Relaxed surfaces of NaO (P-62m)

Miller indices refer to the conventional cell with roughly a = 6.2 Å, c = 4.5 Å. A slab's termination, or an adsorbate's site, needn't be the most stable one. Unless it was free, the lattice is the bulk crystal's, which may come from another functional.

A (11-20) slab (24 Na and 24 O atoms), relaxed in PBEsol with the first 18 atoms held:
48
Lattice="4.4324 0 0 0 10.7293 0 0 0 26.4877" pbc="T T F"
O 0.763 1.788 11.642
O 3.67 1.788 11.642
O 1.462 5.365 11.642
O 2.971 5.365 11.642
O 0.763 8.941 11.642
O 3.67 8.941 11.642
Na 0 3.758 12.569
Na 0 6.972 12.569
Na 0 0 12.883
Na 2.216 1.965 13.605
Na 2.216 8.765 13.605
Na 2.216 5.365 13.91
O 1.462 0 14.739
O 2.971 0 14.739
O 0.763 3.576 14.739
O 3.67 3.576 14.739
O 0.763 7.153 14.739
O 3.67 7.153 14.739
Na 2.216 1.966 7.669
Na 2.216 8.763 7.669
Na 2.216 5.365 7.868
O 0.758 3.568 8.513
O 3.675 3.568 8.513
O 0.758 7.161 8.513
O 3.675 7.161 8.513
O 1.459 0 8.58
O 2.974 0 8.58
Na 0 1.578 9.462
Na 0 9.151 9.462
Na 0 5.365 9.764
Na 2.216 3.394 10.528
Na 2.216 7.336 10.528
Na 2.216 0 10.827
Na 0 1.605 15.654
Na 0 9.124 15.654
Na 0 5.365 15.969
Na 2.216 3.375 16.729
Na 2.216 7.354 16.729
Na 2.216 0 17.004
O 0.765 1.785 17.823
O 3.667 1.785 17.823
O 0.765 8.944 17.823
O 3.667 8.944 17.823
O 1.465 5.365 17.867
O 2.968 5.365 17.867
Na 0 3.744 18.634
Na 0 6.986 18.634
Na 0 0 18.9

A (10-11) slab (36 Na and 36 O atoms), relaxed in PBEsol:
72
Lattice="6.1946 0 0 0 13.9178 0 0 0 25.071" pbc="T T F"
Na 4.455 13.645 7.443
Na 5.207 3.12 8.018
O 6.009 5.202 8.036
Na 2.096 9.937 8.038
O 3.035 12.118 7.961
O 6.142 0.95 8.288
Na 3.878 5.8 8.357
Na 0.967 12.718 8.485
O 3.13 8.044 8.558
O 3.141 3.584 9.036
O 0.098 10.705 9.073
O 3.094 13.122 9.118
Na 2.179 1.447 9.205
O 6.055 6.122 9.236
Na 5.329 8.304 9.184
O 6.138 1.703 9.606
Na 1.002 4.192 9.637
Na 4.119 11.029 9.733
O 3.14 8.92 9.8
O 3.137 4.588 10.191
Na 1.875 6.947 10.203
O 0.056 11.672 10.26
Na 5.011 13.766 10.447
Na 4.357 2.786 10.815
Na 1.264 9.807 10.897
Na 5.036 5.721 11.239
Na 1.969 12.7 11.325
O 3.073 0.939 11.389
O 6.188 7.988 11.418
Na 0.911 1.581 11.824
O 0.02 3.707 11.874
Na 4.021 8.545 11.903
O 3.125 10.804 11.992
Na 2.259 4.254 12.449
O 3.093 6.489 12.459
O 6.183 13.506 12.519
O 3.085 1.923 12.552
O 6.19 8.94 12.612
Na 5.357 11.175 12.622
O 0.028 4.625 13.08
Na 0.924 6.884 13.168
O 3.117 11.721 13.197
Na 4.008 13.848 13.247
O 6.171 0.572 13.682
Na 5.067 2.728 13.746
O 3.09 7.441 13.653
Na 1.939 9.708 13.832
Na 4.362 5.621 14.174
Na 1.26 12.643 14.256
Na 1.914 1.662 14.624
O 3.154 3.756 14.811
Na 4.972 8.482 14.868
O 0.039 10.84 14.88
Na 1.022 4.399 15.338
O 0.042 6.509 15.271
Na 4.099 11.237 15.434
O 3.04 13.725 15.465
O 2.958 9.306 15.835
Na 5.276 0.064 15.866
Na 2.232 7.125 15.887
O 6.192 2.306 15.953
O 3.195 4.723 15.998
O 0.044 11.844 16.035
O 0.033 7.385 16.513
Na 4.064 2.711 16.586
Na 0.78 9.629 16.714
O 3.044 0.561 16.783
Na 5.194 5.492 17.033
O 2.912 10.226 17.035
O 6.132 3.31 17.11
Na 2.11 12.309 17.053
Na 1.358 1.783 17.628

A (10-12) slab (30 Na and 30 O atoms), relaxed in PBEsol with the first 24 atoms held:
60
Lattice="6.1946 0 0 0 11.6088 0 0 0 25.1981" pbc="T T F"
Na 2.268 0.846 10.893
O 0 4.707 10.871
Na 1.242 6.651 10.893
O 0 8.595 10.915
Na 4.025 5.165 11.507
O 0 1.134 11.591
O 3.097 3.054 11.554
Na 5.06 10.639 11.643
O 3.097 7.209 12.244
Na 1.963 9.312 12.191
Na 0.928 3.178 12.328
O 0 5.289 12.281
Na 4.339 1.692 12.941
Na 5.366 7.497 12.941
O 3.097 11.357 12.919
O 3.097 3.636 12.964
Na 0.928 0.207 13.555
O 3.097 7.785 13.639
O 0 9.704 13.602
Na 1.963 5.681 13.691
Na 5.06 4.354 14.24
O 3.097 0.331 14.329
O 0 2.25 14.292
Na 4.025 9.828 14.376
Na 4.035 3.58 7.359
O 3.081 1.548 7.548
Na 0.914 1.831 7.936
O 6.038 3.674 8.248
O 3.119 5.682 8.166
Na 2.076 7.663 8.224
Na 4.1 11.601 8.74
Na 5.363 5.714 8.848
O 3.024 2.041 8.934
O 3 9.68 8.896
Na 1.808 4.107 9.388
O 0.074 8.009 9.505
Na 0.899 10.128 9.508
O 3.125 6.111 9.587
Na 5.078 2.699 10.078
O 6.147 0.546 10.186
Na 4.099 8.168 10.188
O 3.053 10.252 10.295
O 0.073 6.441 14.996
Na 1.287 8.4 14.978
O 6.167 10.281 15.024
Na 2.239 2.41 15.191
O 6.154 2.884 15.639
O 3.074 4.731 15.6
Na 5.075 0.827 15.738
Na 4.121 6.768 15.657
O 3.153 8.801 16.239
Na 0.924 4.823 16.403
O 0.109 6.992 16.413
Na 2.409 11.066 16.65
O 3.307 1.405 16.899
O 3.051 5.275 16.998
Na 5.293 9.063 16.955
Na 4.142 3.34 17.218
Na 2.117 7.252 17.639
O 3.175 9.187 17.686

A (21-32) slab (42 Na and 42 O atoms), relaxed in PBEsol with the first 32 atoms held:
84
Lattice="7.6171 0 0 2.4585 12.9265 0 0 0 25.3533" pbc="T T F"
Na 6.547 2.613 10.85
O 4.187 2.673 10.94
Na 4.671 5.014 10.902
O 7.113 4.846 10.967
O 7.94 11.622 11.434
O 2.015 7.335 11.466
Na 1.704 5.054 11.601
Na 7.189 7.211 11.597
O 0.383 1.185 11.932
Na 4.223 7.844 11.898
Na 9.46 9.748 11.85
O 3.309 3.358 11.959
Na 6.486 10.081 12.346
O 4.127 10.142 12.436
Na 4.61 12.483 12.398
O 7.052 12.314 12.463
O 5.421 6.164 12.93
O 7.113 1.877 12.962
Na 4.671 1.753 13.093
Na 9.261 12.522 13.097
Na 6.941 4.29 13.346
Na 1.704 2.386 13.394
O 7.94 8.654 13.428
O 3.249 10.826 13.455
Na 3.968 4.623 13.842
O 1.608 4.684 13.932
Na 2.091 7.025 13.894
O 4.533 6.856 13.959
O 2.902 0.706 14.426
O 7.052 9.346 14.458
Na 6.742 7.064 14.593
Na 4.61 9.222 14.589
Na 9.519 11.349 7.492
O 5.506 4.61 7.659
Na 1.796 0.627 7.891
Na 7.507 2.916 7.939
O 6.995 0.589 7.976
O 2.127 2.741 8.082
Na 4.339 2.723 8.127
O 2.753 9.552 8.426
O 4.647 5.347 8.544
Na 2.419 4.805 8.686
Na 4.427 7.715 8.829
O 6.099 1.281 8.919
Na 6.798 5.844 8.929
O 5.429 12.021 9.017
O 6.702 8.125 9.376
Na 9.017 8.102 9.391
O 9.522 10.293 9.47
Na 7.104 10.449 9.516
O 8.012 4.214 9.925
Na 4.176 10.441 9.994
O 4.566 12.701 10.049
Na 9.784 12.664 10.155
Na 4.338 0.392 10.295
Na 1.941 2.256 10.304
O 2.858 6.655 10.393
O 5.834 8.733 10.46
Na 9.249 9.858 14.869
O 5.378 3.264 14.971
O 8.434 5.409 14.988
Na 6.823 11.786 14.963
Na 3.866 12.13 15.278
O 9.142 12.168 15.347
O 2.084 1.373 15.499
Na 7.175 1.645 15.559
Na 2.009 3.646 16.047
O 4.447 3.913 15.983
O 2.71 8.164 16.014
Na 4.305 1.616 16.135
Na 4.387 6.309 16.247
O 8.315 12.791 16.433
O 5.18 10.695 16.451
Na 6.596 4.297 16.818
O 6.552 6.733 16.848
Na 6.976 9.159 16.843
Na 8.775 6.75 16.919
O 1.829 8.922 17.008
O 8.081 2.761 17.329
Na 9.589 11.245 17.401
O 4.28 11.392 17.419
Na 1.523 0.901 17.722
O 5.654 7.533 17.664
Na 4.048 9.101 17.669
